Relaxed structures: I-42m Cu2CdSiTe4(001) on F-43m ZnTe(100)

1 cell of Cu2CdSiTe4(001) on 2 of ZnTe(100), with [100] along [001]; the film is strained by −0.5% and −0.5% in the plane and +0.8% along its normal. The learned potential PET-MAD placed the film on the substrate, for up to three pairs of terminations. DFT then relaxed up to 6 Å on each side of the interface, with the rest of the substrate held and the rest of the film rigid, and the same atoms of each slab alone.

The strained slab of I-42m Cu2CdSiTe4(001) alone (4 Cd, 8 Cu, 4 Si and 16 Te atoms), relaxed in r2SCAN+rVV10:
32
Lattice="4.303 4.303 0 -4.303 4.303 0 0 0 34.56" pbc="T T F"
Te -0.238 2.382 6.74
Te 0.222 6.197 6.742
Cu -0.01 8.592 6.71
Cd -2.16 6.438 8.307
Si 2.145 6.439 8.398
Te -2.175 4.131 9.98
Te 2.155 4.442 9.979
Cu -0.011 4.287 11.344
Cu -0.011 8.588 11.342
Te 0.172 2.132 12.709
Te -0.176 6.44 12.715
Si -2.155 6.434 14.312
Cd 2.151 6.432 14.313
Te 2.139 4.107 15.914
Te -2.161 4.456 15.911
Cu -0.011 4.285 17.281
Cu -0.011 8.591 17.283
Te 0.172 6.435 18.648
Te -0.176 2.137 18.654
Cd -2.152 6.432 20.252
Si 2.148 6.434 20.251
Te 2.142 4.456 21.85
Te -2.164 4.107 21.853
Cu -0.011 4.287 23.222
Cu -0.011 8.588 23.22
Te 0.151 2.148 24.582
Te -0.161 6.425 24.585
Si -2.158 6.433 26.158
Cd 2.147 6.437 26.264
Te 2.402 4.043 27.801
Cu -0.002 4.281 27.812
Te -2.405 4.523 27.807

The interface (4 Cd, 8 Cu, 4 Si, 28 Te and 12 Zn atoms), relaxed in r2SCAN+rVV10:
56
Lattice="4.303 4.303 0 -4.303 4.303 0 0 0 56" pbc="T T F"
Te 0.006 6.438 6.839
Zn -1.569 6.461 8.765
Zn 1.576 6.464 8.771
Te -2.152 4.312 10.161
Te 2.153 4.307 10.159
Zn 0 0.021 11.7
Zn 0.001 4.281 11.697
Te 0 2.151 13.211
Te 0 6.455 13.211
Zn -2.151 2.151 14.733
Zn 2.151 2.151 14.733
Te -2.151 4.303 16.254
Te 2.151 4.303 16.254
Zn 0 0 17.775
Zn 0 4.303 17.775
Te 0 2.151 19.297
Te 0 6.455 19.297
Zn 2.13 6.444 20.819
Zn -2.138 6.461 20.798
Te -2.113 4.317 22.332
Te 2.199 4.286 22.355
Zn 0.059 3.753 23.731
Zn 0.085 0.554 23.764
Te -0.384 2.171 25.619
Cu 1.427 2.481 27.435
Te -2.214 4.514 28.138
Te 1.63 4.856 28.137
Cd -0.298 0.404 29.674
Si -0.293 4.707 29.783
Te -0.307 6.71 31.343
Te -0.291 2.705 31.351
Cu 1.851 2.549 32.712
Cu -2.451 2.552 32.713
Te -2.617 4.704 34.084
Te 2.035 4.7 34.079
Si -0.293 0.396 35.681
Cd -0.29 4.697 35.683
Te -0.301 2.372 37.283
Te -0.298 7.023 37.28
Cu -2.452 2.549 38.65
Cu 1.852 2.552 38.652
Te -2.268 4.7 40.018
Te 1.686 4.704 40.023
Cd -0.29 0.394 41.621
Si -0.293 4.699 41.62
Te -0.298 2.72 43.219
Te -0.301 6.675 43.222
Cu 1.851 2.549 44.589
Cu -2.451 2.552 44.591
Te -2.601 4.69 45.955
Te 2.014 4.715 45.951
Si -0.296 0.394 47.528
Cd -0.293 4.701 47.633
Te -0.039 2.308 49.171
Cu -2.443 2.545 49.181
Te -0.543 7.09 49.177
